Relaxed structures from a DFT study of interstitial H near the interface of Si3N4 on the polar faces of Al0.25Ga0.75N

They can include metastable forms and reference structures, such as a clean host or a free molecule. Learned potentials proposed many of the starting structures, and made any amorphous part.

A periodic cell (Al40Ga110H43N292Si100, charge -1), relaxed in HSE06:
585
Lattice="11.0371 11.4701 0 -11.9201 11.4701 0 -0.3003 -0.2072 23.7841" pbc="T T T"
H -4.194 10.326 0.024
N -1.271 1.214 0.491
N 0.043 6.634 0.535
N -1.718 12.672 0.477
N -0.399 18.102 0.537
N -2.3 4.413 0.679
N 4.323 11.071 0.742
N -2.743 15.879 0.682
N 0.762 3.528 0.843
N 2.128 8.902 0.841
N -0.912 9.683 0.827
N -7.164 11.078 0.776
N -4.921 13.452 0.809
N 6.561 13.453 0.802
N -8.074 14.189 0.839
N 3.394 14.187 0.825
N 0.312 14.993 0.837
N -5.825 16.5 0.765
N 5.654 16.498 0.762
N 1.687 20.373 0.846
N -1.35 21.156 0.824
N -3.17 7.375 0.92
N -6.23 8.043 0.915
N 5.251 8.042 0.906
N -3.609 18.846 0.914
N 3.106 5.809 0.969
N -4.004 10.423 1.009
N 7.486 10.418 0.98
N -10.276 11.892 0.966
N 1.201 11.887 0.961
N 2.662 17.278 0.969
Ga -3.168 13.971 1.243
Ga 8.313 13.97 1.244
Ga -1.334 7.859 1.332
Al -2.223 10.972 1.317
Al 9.258 10.975 1.312
Ga -1.775 19.332 1.327
Al 0.412 1.685 1.362
Ga -0.522 4.875 1.393
Ga -3.641 5.574 1.44
Ga 1.792 7.054 1.37
Al 0.843 10.19 1.419
Ga -5.376 11.747 1.429
Ga 6.11 11.735 1.393
Ga -8.548 12.367 1.436
Ga 2.937 12.358 1.413
Al -0.03 13.15 1.354
Ga -6.223 14.667 1.399
Ga 5.25 14.66 1.388
Ga -0.964 16.346 1.392
Ga -4.081 17.049 1.438
Ga 1.348 18.522 1.371
Al 0.402 21.663 1.421
Ga 2.587 4.096 1.46
Al 4.771 6.272 1.451
Ga -4.487 8.633 1.544
Ga 6.995 8.639 1.53
Ga -7.573 9.331 1.495
Ga 3.909 9.334 1.479
Ga 2.141 15.563 1.452
Al 4.328 17.737 1.451
N -2.249 10.938 3.236
N 9.232 10.94 3.233
N 0.363 1.759 3.278
N -2.682 2.518 3.255
N -0.512 4.848 3.308
N -1.375 7.842 3.293
N 0.863 10.075 3.327
N -0.081 13.227 3.271
N -3.124 13.987 3.255
N -0.953 16.318 3.307
N -1.815 19.314 3.291
N 0.423 21.547 3.33
N 2.579 4.055 3.408
N -3.65 5.549 3.365
N -6.648 6.33 3.374
N 4.831 6.331 3.373
N 1.734 7.114 3.369
N 6.952 8.616 3.442
N -7.578 9.322 3.422
N 3.901 9.322 3.409
N -5.39 11.676 3.377
N 6.092 11.672 3.352
N -8.421 12.426 3.385
N 3.059 12.424 3.368
N -6.254 14.794 3.36
N 5.223 14.792 3.351
N 2.136 15.524 3.401
N -4.091 17.02 3.364
N 1.293 18.584 3.371
N -4.528 8.614 3.453
Ga -1.378 1.244 3.94
Ga -2.274 4.288 3.95
Al 3.045 5.831 3.915
Ga -0.929 9.648 3.929
Ga -10.229 11.918 3.915
Ga 1.252 11.918 3.904
Ga -1.819 12.713 3.94
Ga -4.917 13.485 3.928
Ga 6.559 13.48 3.915
Ga -2.714 15.759 3.948
Al 2.602 17.299 3.913
Ga -1.371 21.119 3.928
Ga 0.806 3.524 3.965
Ga -0.031 6.609 3.991
Ga -3.146 7.342 3.977
Al -6.26 8.078 4.014
Al 5.22 8.082 4.005
Al 2.144 8.855 3.99
Ga -4.022 10.435 3.971
Ga 7.457 10.436 3.961
Ga -7.131 11.143 4.037
Ga 4.352 11.144 4.021
Ga -8.012 14.227 3.989
Ga 3.465 14.223 3.979
Ga 0.364 14.992 3.961
Al -5.827 16.529 3.973
Al 5.65 16.525 3.971
Ga -0.473 18.08 3.99
Ga -3.587 18.816 3.972
Al 1.7 20.324 3.996
N 3 5.843 5.845
N 2.558 17.313 5.844
N -1.38 1.226 5.893
N 0.775 3.544 5.921
N -2.226 4.3 5.901
N -0.031 6.558 5.941
N -3.143 7.359 5.914
N -6.285 8.128 5.894
N 5.194 8.13 5.886
N -9.313 8.852 5.898
N 2.166 8.851 5.893
N -0.943 9.65 5.881
N -4.055 10.454 5.923
N 7.424 10.455 5.915
N -10.225 11.931 5.891
N 1.255 11.93 5.882
N -1.822 12.696 5.894
N -4.93 13.428 5.902
N 6.547 13.426 5.892
N -8.024 14.22 5.931
N 3.454 14.219 5.923
N 0.334 15.014 5.917
N -2.667 15.77 5.899
N -5.811 16.513 5.858
N 5.667 16.512 5.857
N -0.472 18.029 5.941
N -3.584 18.831 5.91
N -1.384 21.121 5.881
N -7.109 11.128 5.988
N 4.371 11.129 5.975
Ga -2.717 2.497 6.509
Ga 2.57 4.052 6.52
Al -0.496 4.801 6.523
Ga -3.605 5.556 6.498
Ga -6.705 6.318 6.513
Ga 4.774 6.321 6.51
Al 1.723 7.093 6.487
Ga -1.365 7.873 6.533
Ga -4.502 8.643 6.506
Ga 6.976 8.645 6.5
Al -7.584 9.363 6.524
Al 3.896 9.365 6.515
Ga -10.647 10.146 6.547
Ga 0.833 10.146 6.541
Ga -2.266 10.916 6.543
Ga 9.211 10.916 6.541
Al -5.371 11.683 6.532
Al 6.107 11.683 6.525
Ga -3.157 13.969 6.512
Ga -6.25 14.729 6.532
Ga 5.228 14.726 6.526
Ga 2.129 15.521 6.516
Al -0.937 16.271 6.521
Ga -4.045 17.029 6.494
Al 1.281 18.563 6.489
Ga -1.806 19.344 6.532
Ga 0.385 1.736 6.556
Ga -8.467 12.434 6.564
Ga 3.013 12.433 6.555
Ga -0.054 13.207 6.551
N -0.49 4.787 8.419
N -3.654 5.551 8.434
N 1.723 7.093 8.377
N 6.943 8.626 8.444
N -7.558 9.327 8.415
N 3.92 9.327 8.405
N -5.384 11.685 8.437
N 6.093 11.686 8.43
N -0.93 16.26 8.416
N -4.094 17.022 8.429
N 1.283 18.565 8.379
N 0.414 1.698 8.528
N -2.723 2.499 8.451
N 2.609 4.005 8.48
N -6.654 6.314 8.473
N 4.824 6.313 8.47
N -1.376 7.908 8.475
N -4.535 8.624 8.45
N -10.635 10.189 8.52
N 0.843 10.188 8.514
N -2.269 10.913 8.495
N 9.209 10.912 8.493
N -8.499 12.469 8.526
N 2.979 12.47 8.517
N -0.027 13.17 8.522
N -3.164 13.971 8.454
N -6.29 14.752 8.489
N 5.187 14.753 8.485
N 2.168 15.477 8.478
N -1.816 19.38 8.473
Ga -2.283 4.306 9.031
Ga -0.041 6.6 9.025
Ga -3.167 7.356 9.018
Al -6.258 8.088 9.03
Al 5.219 8.088 9.024
Ga -2.722 15.78 9.029
Al -5.815 16.502 9.048
Ga -0.482 18.072 9.025
Ga -3.609 18.829 9.013
Ga -1.395 1.232 9.111
Ga 0.841 3.513 9.131
Al -5.375 5.03 9.051
Ga 3.018 5.813 9.087
Ga -9.328 8.856 9.113
Ga 2.152 8.856 9.106
Ga -4.053 10.407 9.088
Ga 7.423 10.408 9.085
Ga -7.169 11.132 9.066
Ga 4.308 11.132 9.059
Ga -1.834 12.705 9.107
Ga -4.941 13.468 9.092
Ga 6.536 13.469 9.089
Al -8.024 14.227 9.102
Al 3.454 14.226 9.098
Ga 0.4 14.985 9.128
Ga 2.577 17.284 9.089
Ga -0.921 9.691 9.191
Al -10.206 11.921 9.168
Al 1.273 11.921 9.16
Ga -1.364 21.163 9.193
N -5.356 4.998 10.945
N -0.025 6.636 10.948
N -3.141 7.375 10.926
N -6.272 8.084 10.917
N 5.203 8.082 10.909
N -5.794 16.467 10.94
N -0.462 18.11 10.947
N -3.582 18.849 10.918
N -2.288 4.307 10.954
N 2.957 5.837 11.033
N 7.422 10.41 11.047
N -7.216 11.045 11.005
N 4.257 11.044 10.995
N -8.021 14.233 11.001
N 3.455 14.234 10.997
N -2.727 15.782 10.951
N 2.518 17.312 11.035
N -1.418 1.289 11.055
N 0.814 3.491 11.126
N -9.306 8.807 11.081
N 2.171 8.803 11.072
N -4.052 10.407 11.051
N -10.238 11.918 11.089
N 1.235 11.916 11.077
N -1.857 12.763 11.05
N -4.885 13.449 11.062
N 6.591 13.453 11.057
N 0.373 14.966 11.123
N -0.928 9.75 11.21
N -1.369 21.224 11.211
Ga -0.516 4.86 11.529
Ga -0.956 16.336 11.531
Al 0.348 1.703 11.648
Al -2.699 2.573 11.584
Ga -3.623 5.613 11.585
Ga -6.701 6.27 11.559
Ga 4.776 6.266 11.55
Ga -1.386 7.894 11.607
Ga -4.5 8.591 11.568
Ga 6.975 8.591 11.562
Al -7.557 9.263 11.605
Al 3.919 9.262 11.6
Ga -5.459 11.636 11.596
Ga 6.014 11.641 11.588
Al -0.091 13.175 11.641
Al -3.137 14.049 11.579
Ga -6.255 14.698 11.63
Ga 5.219 14.696 11.632
Ga -4.063 17.09 11.583
Ga -1.828 19.367 11.601
Al 1.662 7.069 11.674
Ga -8.45 12.434 11.704
Ga 3.022 12.432 11.7
Al 1.222 18.542 11.681
Ga 2.597 4.054 11.783
Ga -2.352 11.026 11.757
Ga 9.12 11.022 11.768
Ga 2.157 15.526 11.78
Ga -10.543 10.116 11.878
Ga 0.937 10.114 11.867
H 0.238 1.497 13.225
H -0.205 12.974 13.219
H -8.223 12.585 13.286
H 3.209 12.585 13.276
N -2.542 2.932 13.392
N 4.996 6.091 13.442
N 6.963 8.26 13.44
N -5.83 11.493 13.429
N 5.637 11.521 13.413
N -2.982 14.417 13.384
N -0.689 5.189 13.454
N -3.409 5.756 13.499
N -6.479 6.105 13.455
N 1.377 7.152 13.543
N -1.5 7.801 13.497
N -4.509 8.268 13.453
N 4.041 8.682 13.545
N -1.13 16.674 13.457
N -3.848 17.237 13.494
N -1.941 19.284 13.489
N -7.433 8.69 13.556
N 0.937 18.632 13.551
N 2.937 4.269 13.659
N -6.358 14.603 13.731
N 5.113 14.614 13.736
N 2.49 15.76 13.655
N -9.922 9.837 13.829
N 1.556 9.829 13.812
N -2.906 11.477 13.808
N 8.559 11.458 13.819
H -0.027 4.523 13.881
Si -2.332 4.553 13.934
H -7.226 9.622 13.949
H -5.389 14.86 13.948
Si -2.773 16.038 13.932
H -0.468 16.009 13.883
Si -3.095 7.399 14.011
Si -6.003 7.614 14.045
Si 5.471 7.602 14.034
H 4.255 9.607 13.95
H 6.082 14.87 13.951
Si -3.535 18.883 14.008
Si -0.226 6.829 14.117
Si -0.671 18.319 14.123
Si -7.383 16.118 14.214
Si 4.089 16.127 14.218
H 0.444 2.635 14.319
Si 2.369 8.342 14.314
H -0.001 14.121 14.311
Si 1.928 19.822 14.322
H -2.166 10.987 14.363
H 9.29 10.962 14.381
Si -4.528 11.196 14.493
Si 6.922 11.185 14.492
Si -6.319 12.821 14.46
Si 5.159 12.831 14.466
Si -3.084 13.2 14.57
Si 8.389 13.181 14.58
N 0.546 3.386 15.01
N 0.098 14.867 15.008
Si 2.166 3.898 15.13
Si -10.599 10.598 15.136
Si 0.887 10.607 15.109
Si 1.714 15.391 15.124
N -4.664 12.862 15.152
N 6.809 12.855 15.155
N -10.413 12.27 15.405
N 1.071 12.279 15.381
N -0.818 10.657 15.529
N -2.276 4.313 15.601
N -2.725 15.791 15.598
N -1.261 22.109 15.557
N 5.664 7.62 15.736
N -3.025 7.847 15.717
N 6.467 10.138 15.723
N -8.559 14.204 15.707
N 2.901 14.234 15.707
N -3.466 19.342 15.704
N -1.386 1.832 15.776
N -5.801 7.661 15.755
N -4.895 10.182 15.791
N -7.266 11.943 15.774
N 4.187 11.963 15.756
N -1.828 13.314 15.769
N -0.398 6.776 15.868
N -7.234 16.3 15.944
N 4.234 16.323 15.946
N -0.846 18.28 15.875
Si -0.867 3.45 16.032
N 2.789 8.034 15.999
N -8.678 8.054 16.009
Si -1.313 14.936 16.031
Si -0.547 12.282 16.138
Si 2.569 12.669 16.139
Si -0.121 0.793 16.171
H -2.44 5.101 16.211
Si -8.91 12.647 16.154
H -2.89 16.582 16.206
N 1.482 16.741 16.247
N 1.937 5.244 16.258
Si -4.452 8.59 16.293
Si 7.001 8.581 16.272
Si 4.364 7.932 16.741
N 1.266 10.017 16.741
Si -1.681 7.574 16.753
Si -7.116 7.938 16.751
N -10.214 10.014 16.769
Si -6.215 10.87 16.783
Si 5.237 10.873 16.772
Si -7.396 14.813 16.84
Si 4.066 14.832 16.843
Si -2.136 19.079 16.767
H -5.511 13.528 16.928
H 5.943 13.542 16.923
Si 0.482 5.739 17.01
Si 0.03 17.236 17.01
Si 3.432 5.396 17.061
Si -0.381 10.199 17.146
Si 2.972 16.881 17.056
H 8.382 10.606 17.244
Si -0.834 21.662 17.183
Si 2.492 9.154 17.437
N -7.245 9.583 17.384
N 4.207 9.576 17.365
N -0.418 4.2 17.477
Si -8.981 9.165 17.462
N -0.863 15.693 17.47
N -6.238 13.831 17.58
N 5.223 13.861 17.576
H -4.669 6.042 17.706
H -5.11 17.472 17.686
N -1.191 8.913 17.787
N -9.332 12.825 17.801
N 2.138 12.845 17.787
N -0.153 0.306 17.896
N -2.081 6.423 17.947
N 4.041 6.707 17.95
N -0.599 11.784 17.858
N -2.523 17.907 17.945
N -1.61 20.374 17.85
N 7.034 8.689 17.966
N -4.404 8.771 18.007
N -5.08 11.595 18.036
N 6.32 11.593 17.991
N 3.598 18.184 17.955
N 3.493 4.005 18.061
N 3.027 15.494 18.061
H -9.916 12.101 18.192
H 1.608 12.096 18.203
N 0.599 6.74 18.439
N 0.164 18.217 18.449
Si 7.534 10.376 18.468
H -3.187 13.625 18.548
H 8.321 13.582 18.581
Si -4.001 17.482 18.65
Si -3.547 5.981 18.659
Si -4.114 10.363 18.733
Si -9.241 14.201 18.805
Si 2.208 14.217 18.799
Si -1.409 3.869 18.927
Si -1.863 15.372 18.913
N -1.811 2.188 19.035
Si 5.452 12.731 18.977
Si -6.017 12.762 19.016
N -2.272 13.687 18.982
N -3.118 4.418 19.207
Si -0.911 6.505 19.229
N -9.364 8.847 19.202
N 2.09 8.845 19.176
N -3.561 15.917 19.209
Si -1.359 17.998 19.23
Si 9.938 12.121 19.345
Si -1.562 12.159 19.277
N -2.505 10.673 19.356
Si 6.511 8.177 19.539
Si -1.369 9.297 19.489
Si -4.975 8.122 19.57
N 9.027 10.652 19.557
Si -1.789 20.78 19.566
Si 4.287 6.317 19.674
Si 3.827 17.749 19.674
N 1.32 3.036 19.845
Si 1.601 7.269 19.783
N -6.925 11.408 19.825
N 4.506 11.436 19.794
N 0.823 14.506 19.819
Si 1.16 18.735 19.799
N -0.539 4.974 19.94
N -0.994 16.462 19.938
N -8.084 13.767 19.975
N 3.317 13.798 20.014
N -6.494 16.393 20.033
N 4.98 16.381 20.027
N 2.568 5.873 20.128
N -3.977 6.86 20.104
N -6.581 7.927 20.125
N 4.905 7.954 20.111
N 6.67 9.822 20.058
N 2.121 17.331 20.133
N -4.429 18.356 20.092
N -1.579 7.772 20.168
N -4.833 9.75 20.175
N -5.515 13.97 20.225
N 5.93 13.95 20.204
N -2.006 19.238 20.201
Si -4.376 4.033 20.291
Si -4.812 15.544 20.296
N -0.027 9.89 20.441
Si 1.726 10.066 20.421
N -9.761 11.794 20.375
N 1.682 11.794 20.355
Si 1.141 4.668 20.474
Si -9.736 10.064 20.451
Si 0.672 16.133 20.47
N -0.424 21.338 20.526
Si 4.827 9.788 20.592
Si 4.442 14.842 20.604
Si -7.019 14.853 20.611
Si -6.682 9.741 20.662
Si -8.131 12.211 20.662
Si 3.311 12.22 20.653
Si 1.154 1.605 20.929
Si 0.679 13.076 20.903
N -0.449 0.944 21.048
H -0.384 10.704 20.953
N -0.938 12.407 21.001
H -0.783 22.151 21.037
Si -2.782 7.373 21.319
H 0.15 8.227 21.349
Si -3.245 18.858 21.314
N 0.695 7.367 21.401
N 0.272 18.827 21.42
H -0.256 19.7 21.379
N -8.315 9.888 21.537
N 3.154 9.901 21.496
Si 7.3 10.133 21.654
Si -4.204 10.089 21.771
N -4.124 4.309 22.03
N -3.541 11.745 22.025
N 7.953 11.778 22.035
N -4.573 15.8 22.039
N 0.785 4.837 22.189
N -1.932 6.03 22.215
N -3.268 8.74 22.179
N 8.183 8.761 22.157
N 5.565 10.19 22.194
N 0.325 16.298 22.186
N -2.383 17.504 22.224
N -5.929 10.15 22.265
H -4.35 12.291 22.337
N -7.833 12.417 22.341
N 3.621 12.415 22.329
N -7.406 15.121 22.27
N 4.074 15.118 22.269
Si -1.65 1.265 22.384
N 1.692 2.311 22.412
N -1.354 3.045 22.396
H -5.993 6.14 22.394
H 5.464 6.149 22.4
H 7.16 12.281 22.445
Si -2.107 12.727 22.375
N 1.221 13.77 22.393
N -1.815 14.504 22.388
Si -0.165 6.242 22.491
Si -0.616 17.71 22.491
Si -2.514 4.404 22.687
Si -2.963 15.882 22.69
Si -7.409 10.833 22.81
Si 4.079 10.827 22.765
Si -6.153 16.228 22.791
Si 5.331 16.216 22.787
Si 0.382 3.358 22.901
Si -8.483 13.889 22.902
Si 2.982 13.887 22.884
Si -0.076 14.819 22.896
H 1.894 8.686 23.604
H -1.262 9.457 23.589
H 1.455 20.152 23.61
H -1.703 20.931 23.585
H -3.522 7.332 23.695
H -6.5 7.887 23.68
H 4.983 7.884 23.671
H -3.963 18.805 23.688
H 7.062 10.084 23.769
